Relaxed point defects in NaInGeSe4 (Pnma)

Each is one defect in a periodic cell, named by the atoms that it adds and removes. Nearby atoms may have rearranged, and its site needn't be the most stable one. Unless it was free, the lattice is the bulk crystal's, which may come from another functional.

One Se vacancy (Ge8In8Na8Se31, charge +2), relaxed in r2SCAN+rVV10:
55
Lattice="0 8.1618 -6.4165 0 8.1618 6.4165 14.4155 0 0" pbc="T T T"
In 14.375 8.171 -6.299
Se 5.035 8.282 -4.884
Se 8.541 6.136 -4.733
Se 12.243 8.317 -4.706
Se 8.2 10.209 -4.737
Ge 13.291 10.233 -3.793
Na 3.486 10.213 -3.305
In 7.213 8.162 -3.232
Na 11.021 6.096 -3.132
Ge 1.239 6.055 -2.609
Se 2.369 7.97 -1.784
Se 6.225 6.116 -1.732
Se 5.886 10.19 -1.725
Se 2.195 4.172 -1.59
Se 9.398 4.172 -1.581
Se 9.401 8.016 -1.602
Se 9.299 12.334 -1.567
Se 13.492 6.184 -1.55
Se 13.113 2.071 -1.4
Se 13.271 10.172 -1.41
Se 13.214 14.175 -1.421
Ge 8.385 6.097 -0.664
Ge 8.344 14.292 -0.65
Na 3.979 6.142 -0.057
In 0.359 8.139 -0.084
Na 10.498 10.178 -0.134
In 0.001 4.101 0.017
Na 3.872 14.357 -0.035
Na 10.519 2.032 0.056
In 14.11 12.273 0.197
Ge 6.042 2.049 0.606
Ge 6.018 10.21 0.616
Se 1.266 14.197 1.408
Se 5.016 3.968 1.54
Se 1.131 10.33 1.498
Se 5.055 12.161 1.533
Se 1.048 2.061 1.599
Se 1.453 5.936 1.568
Se 4.994 8.309 1.574
Se 8.21 10.184 1.632
Se 12.289 3.996 1.698
Se 8.457 6.125 1.677
Se 12.05 11.847 1.763
Se 12.881 7.966 2.045
Ge 13.45 10.215 2.72
In 7.259 12.253 3.149
In 7.156 4.086 3.191
In 7.189 8.174 3.187
Na 3.491 10.248 3.211
Na 10.834 6.023 3.266
Ge 0.316 6.878 3.358
Se 1.871 8.064 4.634
Se 6.167 6.141 4.713
Se 5.941 10.225 4.685
Se 9.362 8.044 4.824

One Se vacancy (Ge8In8Na8Se31, charge -2), relaxed in r2SCAN+rVV10:
55
Lattice="0 8.1618 -6.4165 0 8.1618 6.4165 14.4155 0 0" pbc="T T T"
Se 12.277 8.274 -4.879
Se 5.004 8.293 -4.813
Se 8.21 10.217 -4.757
Se 8.532 6.167 -4.69
Ge 13.28 10.226 -3.987
In 7.199 4.122 -3.231
In 7.161 8.187 -3.196
In 7.205 12.262 -3.174
Na 11.2 6.22 -3.086
Na 3.25 10.22 -3.11
Ge 1.54 6.521 -2.678
Se 2.354 4.35 -1.69
Se 6.148 6.138 -1.652
Se 5.899 10.246 -1.686
Se 9.349 4.222 -1.577
Se 13.648 6.275 -1.569
Se 9.324 8.052 -1.581
Se 13.238 10.157 -1.632
Se 9.38 12.402 -1.582
Se 6.16 14.288 -1.599
Se 13.189 2.028 -1.533
Se 2.56 8.402 -1.079
Ge 8.327 6.125 -0.63
Ge 8.358 14.312 -0.619
In 0.159 4.127 -0.192
Na 10.651 10.135 -0.085
In 13.87 12.31 -0.111
Na 10.679 2.056 -0.02
Na 3.698 14.297 0.04
In 0.148 16.056 -0.018
Na 3.783 6.108 0.092
In 0.281 8.009 0.24
Ge 6.003 2.071 0.673
Ge 6.025 10.202 0.666
Se 1.1 13.845 1.217
Se 1.06 1.956 1.434
Se 12.307 3.989 1.497
Se 12.242 8.275 1.534
Se 0.88 10.285 1.521
Se 1.326 5.931 1.584
Se 5.007 12.12 1.602
Se 5.005 3.972 1.676
Se 8.444 6.151 1.711
Se 5.034 8.297 1.655
Se 8.222 10.238 1.657
Se 11.892 12.052 1.685
Ge 13.158 10.21 2.552
Na 11.011 6.135 3.08
Na 3.192 10.18 3.249
In 7.146 8.23 3.272
Ge 1.296 5.607 4.018
Se 13.298 6.18 4.681
Se 2.21 7.83 4.671
Se 5.854 10.27 4.749
Se 9.331 8.078 4.83

One Se vacancy (Ge8In8Na8Se31, charge +1, atomic moments summing to 0.6 μB), loosely relaxed in r2SCAN+rVV10:
55
Lattice="0 8.1618 -6.4165 0 8.1618 6.4165 14.4155 0 0" pbc="T T T"
In 0.079 8.131 -6.285
Se 5.077 8.269 -4.897
Se 8.238 10.2 -4.752
Se 8.528 6.129 -4.724
Se 12.304 8.302 -4.729
Ge 13.269 10.253 -3.81
Na 3.485 10.152 -3.328
In 7.217 8.165 -3.226
Na 11.017 6.159 -3.144
Ge 1.232 6.028 -2.598
Se 2.284 7.979 -1.771
Se 6.21 6.122 -1.706
Se 5.892 10.209 -1.724
Se 2.199 4.154 -1.569
Se 9.391 4.191 -1.578
Se 13.462 6.12 -1.594
Se 9.376 8.038 -1.584
Se 9.338 12.327 -1.558
Se 13.164 1.982 -1.454
Se 13.241 10.184 -1.447
Se 13.309 14.248 -1.424
Ge 8.375 6.108 -0.648
Ge 8.363 14.278 -0.648
Na 10.6 2.023 0.023
In 14.398 4.099 0.009
Na 3.893 6.132 -0.042
In 0.238 8.075 -0.038
Na 10.591 10.117 -0.035
Na 3.899 14.288 -0.008
In 14.066 12.29 0.173
Ge 6.074 2.045 0.602
Ge 6.03 10.196 0.62
Se 1.311 14.143 1.438
Se 5.054 3.96 1.55
Se 1.385 6.032 1.546
Se 1.028 10.289 1.499
Se 1.039 2.105 1.606
Se 5.018 8.286 1.57
Se 8.219 10.194 1.638
Se 5.036 12.118 1.566
Se 12.241 3.988 1.652
Se 8.498 6.132 1.694
Se 12.491 8.099 1.722
Se 12.022 11.962 1.776
Ge 13.291 10.147 2.63
In 7.211 4.085 3.184
In 7.2 8.177 3.194
Na 3.405 10.171 3.248
In 7.245 12.255 3.168
Na 10.939 6.058 3.299
Ge 0.402 7.175 3.385
Se 6.189 6.125 4.717
Se 5.937 10.228 4.683
Se 2.159 7.979 4.844
Se 9.36 8.043 4.832

One Se vacancy (Ge8In8Na8Se31, charge -1, atomic moments summing to 0.6 μB), relaxed in r2SCAN+rVV10:
55
Lattice="0 8.1618 -6.4165 0 8.1618 6.4165 14.4155 0 0" pbc="T T T"
Se 12.3 8.247 -4.857
Se 5.012 8.331 -4.809
Se 8.229 10.218 -4.765
Se 8.502 6.162 -4.704
Ge 13.268 10.185 -3.913
In 7.202 4.125 -3.231
In 7.17 8.203 -3.192
Na 3.33 10.281 -3.165
Na 11.087 6.184 -3.149
Ge 1.254 6.215 -2.596
Se 2.243 4.222 -1.672
Se 6.158 6.147 -1.665
Se 5.894 10.262 -1.699
Se 9.348 4.217 -1.571
Se 9.333 8.062 -1.58
Se 13.208 10.169 -1.562
Se 9.37 12.381 -1.566
Se 13.207 2.055 -1.508
Se 13.453 6.15 -1.515
Se 2.33 8.141 -1.518
Ge 8.337 6.132 -0.635
Ge 8.353 14.304 -0.634
Na 10.675 2.034 -0.014
In 0.132 4.161 0.018
Na 3.761 6.1 0.004
Na 10.653 10.147 -0.025
In 14.07 12.332 0
In 0.137 8.086 0.094
Na 3.791 14.361 0.062
Ge 6.035 2.072 0.643
Ge 6.036 10.217 0.646
Se 1.222 14.113 1.393
Se 1.051 2.008 1.501
Se 0.964 10.272 1.487
Se 5.046 3.995 1.609
Se 12.277 3.953 1.579
Se 1.309 6.09 1.555
Se 5.042 8.285 1.574
Se 12.256 8.262 1.597
Se 5.005 12.122 1.594
Se 8.486 6.171 1.707
Se 8.22 10.23 1.664
Se 12.035 12.056 1.711
Ge 13.231 10.179 2.57
In 7.238 4.121 3.194
Na 11.03 6.111 3.177
In 7.155 8.219 3.247
Na 3.274 10.125 3.201
Ge 1.339 5.657 3.998
Se 2.224 7.867 4.714
Se 5.864 10.258 4.717
Se 6.163 6.137 4.77
Se 13.367 6.148 4.762
Se 9.338 8.068 4.828
In 0.092 8.076 6.311

One Ge vacancy (Ge7In8Na8Se32, charge -4), relaxed in r2SCAN+rVV10:
55
Lattice="0 8.1618 -6.4165 0 8.1618 6.4165 14.4155 0 0" pbc="T T T"
Se 12.257 8.289 -4.867
Se 8.512 6.104 -4.715
Se 8.336 10.197 -4.48
Se 4.639 7.82 -4.383
Ge 13.258 10.203 -3.905
In 7.02 8.179 -3.52
Na 3.585 10.198 -3.386
Na 10.962 6.175 -3.247
In 7.061 3.863 -2.936
Ge 1.177 6.161 -2.627
Se 2.171 4.229 -1.689
Se 6.351 6.124 -1.652
Se 2.153 12.321 -1.652
Se 9.516 4.197 -1.646
Se 13.393 6.115 -1.619
Se 9.433 8.011 -1.607
Se 2.148 8.084 -1.648
Se 5.912 10.197 -1.629
Se 13.073 10.203 -1.561
Se 9.414 12.387 -1.617
Se 13.09 2.04 -1.535
Se 6 2.042 -1.399
Ge 8.512 6.105 -0.628
Ge 8.503 14.296 -0.632
In 0.014 4.089 -0.057
Na 3.98 6.111 -0.07
Na 10.45 10.209 -0.059
Na 3.966 14.307 -0.069
In 0.015 8.173 -0.04
In 0.02 12.231 -0.04
Na 10.354 2.039 0.052
Ge 6.007 10.207 0.675
Se 1.302 6.119 1.438
Se 1.298 14.288 1.44
Se 1.036 2.041 1.502
Se 12.258 3.956 1.553
Se 5.033 8.259 1.596
Se 12.266 8.305 1.572
Se 1.075 10.203 1.564
Se 12.27 12.105 1.576
Se 5.045 12.163 1.594
Se 8.503 6.13 1.705
Se 8.201 10.196 1.722
Se 4.636 4.401 2.013
Ge 13.295 10.204 2.538
In 7.009 4.049 2.9
Na 10.954 6.07 3.169
Na 3.67 10.21 3.299
In 7.056 8.379 3.478
Ge 1.178 6.081 3.787
Se 2.17 8.014 4.728
Se 6.339 6.125 4.764
Se 13.393 6.122 4.794
Se 9.512 8.042 4.775
In 0.011 8.153 6.356

One In vacancy (Ge8In7Na8Se32, charge -3), relaxed in r2SCAN+rVV10:
55
Lattice="0 8.1618 -6.4165 0 8.1618 6.4165 14.4155 0 0" pbc="T T T"
Se 1.141 6.195 -4.829
Se 5.071 8.286 -4.841
Se 8.538 6.104 -4.708
Se 11.595 8.419 -4.543
Ge 13.059 10.089 -3.934
Na 3.092 10.221 -3.369
In 7.251 8.168 -3.249
Na 11.144 6.048 -3.111
Ge 1.276 6.046 -2.546
Se 6.141 6.137 -1.675
Se 5.903 10.201 -1.75
Se 2.234 8.026 -1.595
Se 9.354 8.001 -1.561
Se 2.249 12.344 -1.607
Se 9.376 12.355 -1.594
Se 2.294 4.159 -1.538
Se 9.314 4.201 -1.547
Se 13.495 6.046 -1.479
Se 13.172 10.225 -1.542
Se 13.658 14.513 -1.42
Ge 8.297 6.129 -0.598
Ge 8.359 14.268 -0.642
Na 10.76 2.065 -0.128
Na 10.673 10.177 -0.076
In 14.392 12.356 -0.083
In 0.007 8.157 0.001
In 0.023 3.959 0.069
Na 3.752 6.147 0.064
Na 3.649 14.26 0.125
Ge 6.054 2.059 0.631
Ge 6.119 10.2 0.59
Se 0.76 1.809 1.409
Se 1.252 6.091 1.535
Se 0.925 10.276 1.474
Se 5.104 12.127 1.541
Se 12.125 12.161 1.533
Se 8.25 2.054 1.608
Se 5.032 3.969 1.587
Se 12.173 3.975 1.605
Se 5.061 8.329 1.551
Se 12.189 8.294 1.588
Se 8.504 6.123 1.742
Se 8.278 10.191 1.662
Ge 13.143 10.274 2.54
Na 3.276 10.274 3.107
In 7.2 4.083 3.208
In 7.163 8.163 3.241
In 7.213 12.247 3.2
Na 11.321 6.105 3.361
Ge 1.359 6.228 3.927
Se 2.816 7.903 4.537
Se 5.881 10.228 4.697
Se 6.16 6.117 4.803
Se 9.344 8.04 4.831
Se 13.269 10.12 4.823

One In vacancy (Ge8In7Na8Se32, charge -2, atomic moments summing to 0.6 μB), relaxed in r2SCAN+rVV10:
55
Lattice="0 8.1618 -6.4165 0 8.1618 6.4165 14.4155 0 0" pbc="T T T"
Se 1.169 6.218 -4.861
Se 5.075 8.276 -4.855
Se 8.249 10.212 -4.787
Se 8.533 6.117 -4.708
Se 11.84 8.349 -4.659
Ge 13.142 10.111 -3.904
Na 3.199 10.189 -3.34
In 7.231 8.17 -3.231
Na 11.111 6.083 -3.109
Ge 1.25 6.059 -2.568
Se 6.161 6.13 -1.669
Se 5.891 10.2 -1.736
Se 2.256 4.157 -1.577
Se 9.342 4.202 -1.563
Se 2.217 8.022 -1.608
Se 9.352 8.038 -1.562
Se 2.213 12.355 -1.646
Se 9.36 12.365 -1.585
Se 13.474 6.059 -1.495
Se 13.173 10.21 -1.528
Se 13.58 14.456 -1.433
Ge 8.331 6.129 -0.619
Ge 8.349 14.282 -0.639
Na 10.715 2.078 -0.067
In 14.404 3.955 0
Na 3.754 6.127 0.029
In 0.013 8.153 0.01
Na 10.668 10.202 -0.036
In 0.005 12.355 -0.016
Na 3.693 14.245 0.072
Ge 6.064 2.043 0.621
Ge 6.085 10.197 0.606
Se 0.837 1.861 1.424
Se 1.252 6.1 1.528
Se 0.946 10.264 1.497
Se 5.044 3.957 1.571
Se 12.208 3.969 1.646
Se 5.059 8.293 1.551
Se 12.206 8.297 1.6
Se 5.083 12.125 1.554
Se 12.159 12.164 1.576
Se 8.515 6.126 1.725
Se 8.258 10.191 1.652
Ge 13.165 10.262 2.563
Na 3.31 10.243 3.111
In 7.2 4.085 3.202
In 7.178 8.163 3.224
In 7.222 12.249 3.192
Na 11.212 6.138 3.333
Ge 1.279 6.214 3.904
Se 2.58 7.976 4.659
Se 5.892 10.221 4.69
Se 6.159 6.119 4.778
Se 9.341 8.05 4.839
Se 13.236 10.097 4.857

One interstitial Se atom (Ge8In8Na8Se33, charge -2), loosely relaxed in r2SCAN+rVV10:
57
Lattice="0 8.1618 -6.4165 0 8.1618 6.4165 14.4155 0 0" pbc="T T T"
Se 5.156 8.205 -4.904
Se 12.229 8.28 -4.82
Se 8.35 10.151 -4.786
Se 8.66 6.121 -4.727
Ge 13.219 10.202 -3.862
In 7.286 8.145 -3.267
Na 3.45 10.204 -3.267
Na 11.068 6.136 -3.204
Ge 1.175 6.119 -2.589
Se 6.019 10.256 -1.808
Se 2.142 4.18 -1.653
Se 6.218 6.127 -1.693
Se 9.525 12.364 -1.681
Se 9.412 4.219 -1.595
Se 13.392 6.117 -1.593
Se 9.412 8.042 -1.586
Se 2.143 8.055 -1.646
Se 13.071 2.068 -1.527
Se 13.068 10.168 -1.527
Se 2.131 12.221 -1.475
Ge 8.391 6.129 -0.654
Ge 8.537 14.284 -0.686
Na 10.595 2.003 -0.076
Na 10.599 10.263 -0.053
In 14.343 12.299 -0.057
Na 3.884 14.28 -0.107
In 14.358 4.071 -0.01
In 14.359 8.164 -0.006
In 14.349 16.261 -0.047
Na 3.725 6.114 0.069
Ge 6.173 1.974 0.553
Ge 6.176 10.265 0.551
Se 1.036 6.117 1.423
Se 0.972 2.062 1.547
Se 5.104 3.868 1.47
Se 5.108 8.366 1.459
Se 0.972 10.182 1.541
Se 5.153 12.191 1.515
Se 1.32 14.283 1.502
Se 12.14 3.904 1.592
Se 12.14 8.346 1.59
Se 8.348 10.249 1.637
Se 12.236 12.138 1.606
Se 8.561 6.122 1.674
Ge 13.222 10.21 2.554
Se 4.019 6.12 3.034
Na 3.447 10.184 3.138
In 7.282 12.264 3.15
In 7.278 4.068 3.151
Na 11.155 6.132 3.223
In 7.268 8.176 3.155
Ge 1.71 6.118 3.775
Se 6.009 10.156 4.611
Se 6.34 6.122 4.746
Se 9.517 8.048 4.738
Se 13.537 6.121 4.788
Se 2.13 8.177 4.94

One interstitial Se atom (Ge8In8Na8Se33, charge -1, atomic moments summing to 0.7 μB), loosely relaxed in r2SCAN+rVV10:
57
Lattice="0 8.1618 -6.4165 0 8.1618 6.4165 14.4155 0 0" pbc="T T T"
Se 5.159 8.206 -4.924
Se 8.62 6.127 -4.765
Se 12.223 8.3 -4.784
Se 8.338 10.161 -4.817
Ge 13.237 10.217 -3.833
In 7.28 8.162 -3.274
Na 3.457 10.203 -3.281
Na 11.076 6.131 -3.201
Ge 1.178 6.117 -2.559
Se 6.01 10.27 -1.838
Se 6.242 6.131 -1.722
Se 9.438 12.375 -1.664
Se 2.17 4.182 -1.631
Se 9.423 4.216 -1.623
Se 9.421 8.047 -1.618
Se 2.168 8.05 -1.625
Se 13.508 14.279 -1.58
Se 13.085 2.053 -1.499
Se 13.415 6.114 -1.517
Se 13.084 10.169 -1.498
Se 2.124 12.237 -1.451
Ge 8.412 6.131 -0.684
Ge 8.453 14.299 -0.701
Na 10.613 2.032 -0.051
In 14.41 4.045 -0.001
Na 3.833 6.12 -0.045
In 0.001 8.175 0.014
Na 10.618 10.232 -0.047
In 14.341 12.268 -0.006
Na 3.855 14.279 -0.046
In 14.35 16.276 0.013
Ge 6.171 1.956 0.512
Ge 6.18 10.292 0.51
Se 5.101 3.849 1.408
Se 5.112 8.398 1.394
Se 1.216 6.107 1.51
Se 5.159 12.197 1.498
Se 1.298 14.277 1.533
Se 0.992 2.053 1.576
Se 12.214 3.946 1.613
Se 8.581 6.125 1.648
Se 12.21 8.301 1.606
Se 0.992 10.185 1.574
Se 8.342 10.251 1.607
Se 12.23 12.11 1.64
Ge 13.238 10.188 2.583
Se 3.954 6.125 2.988
In 7.259 4.072 3.078
In 7.259 8.178 3.075
Na 3.451 10.176 3.128
In 7.276 12.253 3.147
Na 11.123 6.134 3.245
Ge 1.52 6.115 3.902
Se 6.224 6.126 4.602
Se 6.001 10.145 4.581
Se 9.438 8.057 4.749
Se 2.122 8.155 4.966

One interstitial Se atom (Ge8In8Na8Se33, charge -3, atomic moments summing to 0.7 μB), loosely relaxed in r2SCAN+rVV10:
57
Lattice="0 8.1618 -6.4165 0 8.1618 6.4165 14.4155 0 0" pbc="T T T"
Se 5.162 8.204 -4.894
Se 12.236 8.303 -4.825
Se 8.356 10.15 -4.792
Se 8.658 6.123 -4.729
Ge 13.2 10.237 -3.869
Na 11.079 6.126 -3.263
In 7.29 8.14 -3.271
Na 3.417 10.243 -3.27
Ge 1.192 6.12 -2.595
Se 6.017 10.239 -1.809
Se 2.166 4.168 -1.69
Se 6.235 6.126 -1.678
Se 13.373 6.123 -1.668
Se 2.168 8.068 -1.681
Se 9.511 12.365 -1.68
Se 9.428 4.214 -1.61
Se 9.427 8.036 -1.603
Se 13.078 2.063 -1.529
Se 13.078 10.169 -1.53
Se 13.416 14.288 -1.496
Se 2.22 12.147 -1.36
Ge 8.415 6.124 -0.657
Ge 8.495 14.287 -0.695
Na 10.607 1.996 -0.075
Na 10.612 10.255 -0.065
In 14.375 12.285 -0.066
Na 3.864 14.282 -0.083
In 14.365 4.112 -0.037
In 14.377 8.115 -0.02
Na 3.682 6.112 0.055
Ge 6.168 1.982 0.558
Ge 6.171 10.258 0.553
Se 1.005 6.105 1.363
Se 5.101 3.887 1.475
Se 5.102 8.354 1.468
Se 0.957 10.143 1.544
Se 5.162 12.195 1.522
Se 1.321 14.281 1.506
Se 0.952 2.098 1.55
Se 12.11 3.925 1.57
Se 12.115 8.321 1.569
Se 8.355 10.25 1.627
Se 12.244 12.106 1.597
Se 8.575 6.124 1.67
Ge 13.208 10.17 2.549
Se 4.02 6.124 3.01
Na 3.421 10.161 3.145
In 7.289 12.269 3.144
In 7.277 4.059 3.152
Na 11.167 6.122 3.23
In 7.268 8.188 3.157
Ge 1.709 6.135 3.864
Se 6.011 10.177 4.614
Se 6.285 6.123 4.699
Se 9.509 8.047 4.734
Se 2.229 8.276 5.074
In 14.387 8.112 6.372

One interstitial Ge atom (Ge9In8Na8Se32, charge +4), loosely relaxed in r2SCAN+rVV10:
57
Lattice="0 8.1618 -6.4165 0 8.1618 6.4165 14.4155 0 0" pbc="T T T"
Ge 9.743 8.243 -5.412
Se 8.614 6.252 -4.808
Se 5.233 8.14 -4.768
Se 12.033 8.235 -4.768
Se 0.818 10.074 -4.849
Ge 13.069 10.298 -3.801
Na 3.291 10.142 -3.381
Na 11.147 5.961 -3.141
In 7.128 12.321 -3.111
In 6.959 3.827 -2.796
In 6.784 8.247 -2.696
Ge 1.204 6.127 -2.568
Se 9.259 4.319 -1.689
Se 2.143 8.082 -1.653
Se 9.203 8.107 -1.684
Se 2.161 12.249 -1.664
Se 9.356 12.27 -1.666
Se 2.249 4.23 -1.604
Se 5.757 10.425 -1.63
Se 13.259 1.995 -1.536
Se 13.438 6.075 -1.531
Se 12.992 10.192 -1.5
Se 13.503 14.319 -1.505
Se 6.078 6.058 -1.395
Ge 8.413 14.19 -0.748
Ge 8.33 6.188 -0.589
Na 10.855 2.626 -0.301
In 0.076 4.071 0.003
In 14.392 8.138 -0.032
In 0.013 12.23 0.017
Na 3.683 14.175 0.001
Na 3.678 6.201 0.062
Na 10.566 10.108 0.09
Ge 6.228 1.852 0.655
Ge 6.101 10.346 0.714
Se 8.506 2.064 1.54
Se 5.279 3.83 1.502
Se 1.277 6.078 1.488
Se 4.863 8.49 1.503
Se 0.993 10.165 1.488
Se 1.218 14.292 1.498
Se 12.24 4.066 1.627
Se 12.24 8.217 1.622
Se 12.216 12.063 1.6
Se 5.355 12.399 1.6
Se 8.609 6.127 1.763
Se 8.231 10.143 1.804
Ge 13.242 10.152 2.52
In 7.021 8.021 2.903
Na 3.288 10.383 3.135
Na 11.198 6.113 3.296
Ge 1.247 6.038 3.816
Se 6.209 6.226 4.744
Se 2.393 7.956 4.656
Se 5.837 9.92 4.765
Se 9.613 8.021 5.021
In 0.27 8.195 6.178

One interstitial Ge atom (Ge9In8Na8Se32, charge +2), loosely relaxed in r2SCAN+rVV10:
57
Lattice="0 8.1618 -6.4165 0 8.1618 6.4165 14.4155 0 0" pbc="T T T"
Se 5.056 8.292 -4.936
Se 12.186 8.269 -4.823
Se 8.252 10.214 -4.753
Se 8.465 6.081 -4.664
Ge 13.227 10.087 -3.799
Na 11.052 6.139 -3.264
In 7.18 8.183 -3.284
Na 3.381 10.174 -3.264
In 7.199 12.175 -3.147
Ge 1.188 6.088 -2.591
Se 6.106 6.082 -1.751
Se 2.185 4.144 -1.696
Se 5.906 10.134 -1.734
Se 2.127 8.023 -1.627
Se 9.32 8.051 -1.579
Se 2.151 12.302 -1.646
Se 9.378 12.376 -1.575
Se 13.099 2.081 -1.457
Se 13.385 6.089 -1.531
Se 13.064 10.196 -1.485
Se 13.416 14.255 -1.497
Se 9.554 4.293 -1.415
Ge 8.225 6.168 -0.694
Ge 8.335 14.258 -0.613
Na 3.784 14.265 -0.075
In 0.115 4.081 0.008
Na 3.751 6.065 -0.039
In 14.386 8.156 0.01
Na 10.582 10.2 0.04
Na 10.619 2.004 0.071
In 0.043 12.247 0.055
Ge 10.991 5.62 0.241
Ge 6.069 2.089 0.631
Ge 6.071 10.103 0.602
Se 4.856 11.972 1.43
Se 1.304 6.135 1.503
Se 5.223 8.113 1.532
Se 1.293 14.31 1.493
Se 0.967 2.021 1.563
Se 5.089 4.001 1.591
Se 8.594 6.084 1.641
Se 0.985 10.175 1.562
Se 12.241 12.12 1.622
Se 12.219 8.276 1.68
Se 8.22 10.279 1.718
Se 12.347 4.094 1.778
Ge 13.23 10.223 2.607
In 6.938 12.318 2.977
Na 3.395 10.02 3.135
In 7.192 8.277 3.35
Na 11.034 6.27 3.487
Ge 1.164 6.075 3.851
Se 6.193 6.112 4.731
Se 5.918 10.318 4.693
Se 2.155 8.011 4.783
Se 9.317 8.071 4.948
In 14.394 8.172 6.373

One interstitial Ge atom (Ge9In8Na8Se32, charge +3, atomic moments summing to 0.7 μB), relaxed in r2SCAN+rVV10:
57
Lattice="0 8.1618 -6.4165 0 8.1618 6.4165 14.4155 0 0" pbc="T T T"
Ge 9.744 8.177 -5.338
Se 5.158 8.181 -4.791
Se 12.266 8.191 -4.737
Ge 13.204 10.25 -3.805
Na 3.332 10.136 -3.294
Na 11.117 5.954 -3.125
In 6.946 3.897 -2.882
In 6.882 8.317 -2.829
Ge 1.197 6.123 -2.568
Se 9.246 4.275 -1.651
Se 9.274 8.095 -1.715
Se 2.172 12.287 -1.661
Se 9.366 12.262 -1.711
Se 2.238 4.217 -1.625
Se 2.138 8.072 -1.638
Se 5.793 10.416 -1.637
Se 13.221 2.025 -1.521
Se 6.103 6.124 -1.494
Se 13.431 6.083 -1.527
Se 13.052 10.205 -1.495
Se 13.47 14.3 -1.513
Ge 8.394 14.142 -0.744
Ge 8.338 6.197 -0.631
Na 10.796 2.533 -0.21
In 0.087 4.086 0.011
Na 3.707 6.188 0.032
In 14.382 8.156 -0.024
In 0.038 12.243 0.023
Na 3.744 14.214 -0.033
Na 10.582 10.151 0.058
Ge 6.099 1.939 0.65
Ge 6.058 10.287 0.711
Se 0.946 1.965 1.543
Se 5.131 3.9 1.528
Se 1.288 6.115 1.498
Se 4.983 8.361 1.539
Se 1.002 10.177 1.509
Se 1.266 14.299 1.5
Se 8.322 2.086 1.612
Se 12.286 4.006 1.644
Se 12.229 8.244 1.63
Se 12.238 12.089 1.605
Se 5.129 12.254 1.635
Se 8.551 14.245 1.604
Se 8.622 6.165 1.718
Se 8.226 10.235 1.762
Ge 13.247 10.171 2.537
In 7.165 8.097 3.031
Na 3.305 10.284 3.145
In 7.149 4.186 3.201
Na 11.174 6.093 3.261
Ge 1.223 6.073 3.831
Se 6.207 6.198 4.727
Se 2.315 7.992 4.71
Se 5.83 9.979 4.749
Se 9.528 7.993 4.968
In 0.166 8.186 6.261

One interstitial Ge atom (Ge9In8Na8Se32, charge +1, atomic moments summing to 0.6 μB), loosely relaxed in r2SCAN+rVV10:
57
Lattice="0 8.1618 -6.4165 0 8.1618 6.4165 14.4155 0 0" pbc="T T T"
Se 5.04 8.289 -4.918
Se 12.212 8.269 -4.804
Se 8.241 10.209 -4.759
Se 8.469 6.104 -4.684
Ge 13.227 10.163 -3.8
Na 11.032 6.151 -3.278
Na 3.371 10.173 -3.261
In 7.152 8.19 -3.25
In 7.226 12.205 -3.187
Ge 1.211 6.088 -2.589
Se 6.042 6.091 -1.776
Se 2.177 4.151 -1.656
Se 5.891 10.187 -1.725
Se 2.158 8.014 -1.613
Se 9.301 8.043 -1.577
Se 2.163 12.308 -1.629
Se 9.38 12.353 -1.568
Se 13.093 2.051 -1.463
Se 9.462 4.299 -1.463
Se 13.389 6.085 -1.531
Se 13.418 14.242 -1.497
Se 13.114 10.142 -1.44
Ge 8.168 6.168 -0.681
Ge 8.352 14.256 -0.623
Na 3.811 14.246 -0.06
In 0.061 4.072 0.027
Na 3.765 6.065 -0.007
In 14.407 8.139 0.026
Na 10.609 10.178 0.038
In 0.016 12.205 0.036
Na 10.614 2.03 0.063
Ge 11.003 5.829 0.112
Ge 6.064 2.065 0.625
Ge 6.064 10.138 0.612
Se 0.996 2.023 1.537
Se 1.3 6.117 1.52
Se 5.167 8.169 1.545
Se 4.939 12.021 1.503
Se 1.298 14.279 1.495
Se 5.081 3.981 1.584
Se 12.21 4.117 1.637
Se 0.991 10.169 1.582
Se 12.231 12.105 1.643
Se 8.572 6.111 1.661
Se 12.229 8.233 1.691
Se 8.235 10.235 1.688
Ge 13.227 10.202 2.612
In 7.075 12.289 3.069
Na 3.397 10.067 3.164
In 7.22 8.236 3.296
Na 11.041 6.186 3.439
Ge 1.171 6.077 3.866
Se 6.204 6.116 4.722
Se 5.929 10.274 4.691
Se 2.158 8.009 4.801
Se 9.352 8.051 4.913
In 14.392 8.164 6.407

One interstitial In atom (Ge8In9Na8Se32, charge +3), loosely relaxed in r2SCAN+rVV10:
57
Lattice="0 8.1618 -6.4165 0 8.1618 6.4165 14.4155 0 0" pbc="T T T"
In 2.263 8.28 -5.394
Se 4.797 8.196 -4.88
Se 12.572 8.128 -4.814
Se 8.581 6.162 -4.733
Se 8.038 10.04 -4.74
Ge 13.404 10.145 -3.911
Na 11.03 5.946 -3.134
In 7.435 8.235 -2.913
Na 3.527 10.356 -2.837
Ge 1.3 6.121 -2.46
Se 6.275 6.137 -1.773
Se 5.838 2.121 -1.657
Se 12.801 2.487 -1.685
Se 9.465 12.303 -1.67
Se 13.485 6.219 -1.551
Se 2.306 8.052 -1.564
Se 13.078 10.094 -1.596
Se 6.056 10.188 -1.619
Se 6.286 14.236 -1.639
Se 9.386 4.062 -1.505
Se 2.192 4.161 -1.492
Se 9.604 7.893 -1.493
Se 2.102 12.57 -1.526
Ge 8.499 14.207 -0.66
Ge 8.413 6.013 -0.629
In 14.216 12.148 -0.24
Na 4.018 6.062 -0.01
In 0.1 8.241 0.024
Na 10.527 10.194 -0.03
Na 4.109 13.915 0.034
In 0.062 4.3 0.065
Na 10.447 1.889 0.187
Ge 5.847 2.011 0.659
Ge 6.125 10.073 0.729
Se 12.155 12.237 1.403
Se 12.33 3.853 1.547
Se 1.454 6.291 1.54
Se 0.979 10.375 1.516
Se 12.295 8.321 1.579
Se 1.491 14.075 1.616
Se 4.941 3.911 1.703
Se 8.389 6.118 1.688
Se 5.037 8.207 1.655
Se 8.303 10.08 1.747
Se 5.16 12 1.681
Se 1.245 2.357 1.778
Ge 13.152 10.342 2.405
Na 10.863 6.118 2.979
In 7.268 4.097 3.141
Na 3.41 10.213 3.147
In 7.421 12.281 3.084
In 7.129 8.24 3.406
Ge 1.068 6.212 3.829
Se 13.206 6.014 4.569
Se 9.447 8 4.824
Se 1.688 8.367 4.813
In 13.486 8.362 5.629
